Relaxed crystal structures

Sr5Sb3 (P63/mcm), relaxed in r2SCAN+rVV10:
{"group": "P6_3/mcm", "cell": {"a": 9.525, "c": 7.377}, "sites": [["Sr", "4d", "1/3", "2/3", 0], ["Sr", "6g", 0.2533, 0, 0.25], ["Sb", "6g", 0.6102, 0, 0.25]]}

Mn5Si3 (P63/mcm), relaxed in r2SCAN+rVV10:
{"group": "P6_3/mcm", "cell": {"a": 6.942, "c": 4.806}, "sites": [["Mn", "4d", "1/3", "2/3", 0], ["Mn", "6g", 0.2424, 0, 0.25], ["Si", "6g", 0.5998, 0, 0.25]]}

Mn5Si3 (P63/mcm), relaxed in PBEsol:
{"group": "P6_3/mcm", "cell": {"a": 6.681, "c": 4.567}, "sites": [["Mn", "4d", "1/3", "2/3", 0], ["Mn", "6g", 0.2359, 0, 0.25], ["Si", "6g", 0.605, 0, 0.25]]}

Gd5Pb3 (P63/mcm), relaxed in r2SCAN+rVV10:
{"group": "P6_3/mcm", "cell": {"a": 9.195, "c": 6.562}, "sites": [["Gd", "4d", "1/3", "2/3", 0], ["Gd", "6g", 0.2582, 0, 0.25], ["Pb", "6g", 0.616, 0, 0.25]]}

Gd5Sb3 (P63/mcm), relaxed in r2SCAN+rVV10:
{"group": "P6_3/mcm", "cell": {"a": 9.073, "c": 6.347}, "sites": [["Gd", "4d", "1/3", "2/3", 0], ["Gd", "6g", 0.2513, 0, 0.25], ["Sb", "6g", 0.6132, 0, 0.25]]}
